Relaxed structures: Pm-3m KMgF3(100) on P4/nmm NdSF(001)

1 cell of KMgF3(100) on 1 of NdSF(001), with [001] along [100]; the film is strained by −0.4% and −0.4% in the plane and +0.4% along its normal. The learned potential PET-MAD placed the film on the substrate, for up to three pairs of terminations. DFT then relaxed up to 6 Å on each side of the interface, with the rest of the substrate held and the rest of the film rigid, and the same atoms of each slab alone.

The interface (21 F, 5 K, 5 Mg, 6 Nd and 6 S atoms), relaxed in r2SCAN+rVV10:
43
Lattice="3.932 0 0 0 3.932 0 0 0 53.76" pbc="T T F"
S 1.971 3.931 7.074
Nd 0.006 1.96 8.028
F 1.969 1.962 9.685
F 0.007 3.928 9.687
Nd 1.966 3.93 11.326
S 0 1.966 12.224
S 1.966 0 14.276
Nd 0 1.966 15.127
F 0 0 16.699
F 1.966 1.966 16.699
Nd 1.966 0 18.272
S 0 1.966 19.122
S 1.966 0 21.175
Nd 0 1.967 22.037
F 0 0.001 23.619
F 1.966 1.967 23.618
Nd 1.966 0.002 25.208
S 3.931 1.968 26.063
F 3.931 0.006 28.703
F 1.965 1.973 28.703
Mg 3.931 1.972 28.763
K 1.965 0.006 30.692
F 0 1.973 30.733
F 0.001 0.008 32.722
Mg 0.001 1.974 32.722
F 1.967 1.974 32.722
K 1.967 0.008 34.713
F 0.001 1.974 34.713
F 0.001 0.008 36.697
Mg 0.001 1.974 36.697
F 1.967 1.974 36.697
K 1.967 0.008 38.681
F 0.001 1.974 38.681
F 0.001 0.008 40.664
Mg 0.001 1.974 40.664
F 1.967 1.974 40.664
K 1.964 0.005 42.644
F 0 1.974 42.655
F 0 0.008 44.637
F 1.965 1.974 44.637
Mg 3.93 1.974 44.652
K 1.966 0.007 46.566
F 3.93 1.975 46.636

The strained slab of Pm-3m KMgF3(100) alone (15 F, 5 K and 5 Mg atoms), relaxed in r2SCAN+rVV10:
25
Lattice="3.932 0 0 0 3.932 0 0 0 32" pbc="T T F"
F 0.003 0.01 7.024
F 1.972 1.976 7.023
Mg 0.007 1.976 7.139
K 1.974 0.008 9.025
F 0.005 1.978 9.082
F 0.005 0.013 11.06
Mg 0.007 1.979 11.068
F 1.972 1.977 11.06
K 1.976 0.011 13.053
F 0.01 1.977 13.053
F 0.01 0.011 15.037
Mg 0.01 1.977 15.037
F 1.976 1.977 15.037
K 1.976 0.011 17.021
F 0.01 1.977 17.021
F 0.01 0.011 19.005
Mg 0.01 1.977 19.005
F 1.976 1.977 19.005
K 1.973 0.007 20.985
F 0.008 1.977 20.995
F 0.009 0.011 22.978
Mg 0.007 1.977 22.992
F 1.973 1.977 22.977
K 1.974 0.01 24.907
F 0.007 1.977 24.977

The interface (21 F, 5 K, 5 Mg, 6 Nd and 6 S atoms), relaxed in r2SCAN+rVV10:
43
Lattice="3.932 0 0 0 3.932 0 0 0 53.76" pbc="T T F"
S 1.971 3.931 6.87
Nd 0.006 1.96 7.823
F 1.969 1.962 9.481
F 0.007 3.928 9.482
Nd 1.966 3.93 11.122
S 0 1.966 12.019
S 1.966 0 14.071
Nd 0 1.966 14.922
F 0 0 16.495
F 1.966 1.966 16.495
Nd 1.966 0 18.067
S 0 1.966 18.918
S 1.966 0 20.97
Nd 0 1.966 21.835
F 1.965 1.965 23.412
F 3.932 3.931 23.413
Nd 1.964 3.931 25.001
S 3.93 1.965 25.884
F 1.947 3.922 28.846
K 3.911 1.956 29.003
Mg 1.945 3.922 30.85
F 1.945 1.956 30.887
F 3.911 3.922 30.887
K 3.91 1.955 32.878
F 1.945 3.922 32.861
F 1.944 1.955 34.855
Mg 1.944 3.921 34.855
F 3.91 3.921 34.855
K 3.91 1.955 36.839
F 1.944 3.921 36.839
F 1.944 1.955 38.823
Mg 1.944 3.921 38.823
F 3.91 3.921 38.823
K 3.91 1.955 40.807
F 1.944 3.921 40.807
F 1.941 1.957 42.799
Mg 1.945 3.924 42.791
F 3.91 3.922 42.801
K 3.908 1.955 44.834
F 1.942 3.922 44.777
Mg 1.941 3.921 46.719
F 1.938 1.955 46.835
F 3.907 3.922 46.832

The strained slab of Pm-3m KMgF3(100) alone (15 F, 5 K and 5 Mg atoms), relaxed in r2SCAN+rVV10:
25
Lattice="3.932 0 0 0 3.932 0 0 0 32" pbc="T T F"
F 1.938 3.92 7.025
K 3.906 1.954 7.096
F 1.939 1.954 9.027
Mg 1.939 3.921 9.005
F 3.905 3.921 9.027
K 3.904 1.952 11.015
F 1.939 3.92 11.005
F 1.94 1.953 12.996
Mg 1.94 3.919 12.996
F 3.906 3.919 12.996
K 3.906 1.953 14.98
F 1.94 3.919 14.98
F 1.94 1.953 16.963
Mg 1.94 3.919 16.963
F 3.906 3.919 16.963
K 3.906 1.953 18.947
F 1.94 3.919 18.947
F 1.937 1.954 20.94
Mg 1.94 3.922 20.931
F 3.905 3.92 20.942
F 1.937 3.92 22.917
K 3.904 1.953 22.974
Mg 1.936 3.919 24.86
F 1.934 1.953 24.975
F 3.902 3.92 24.972
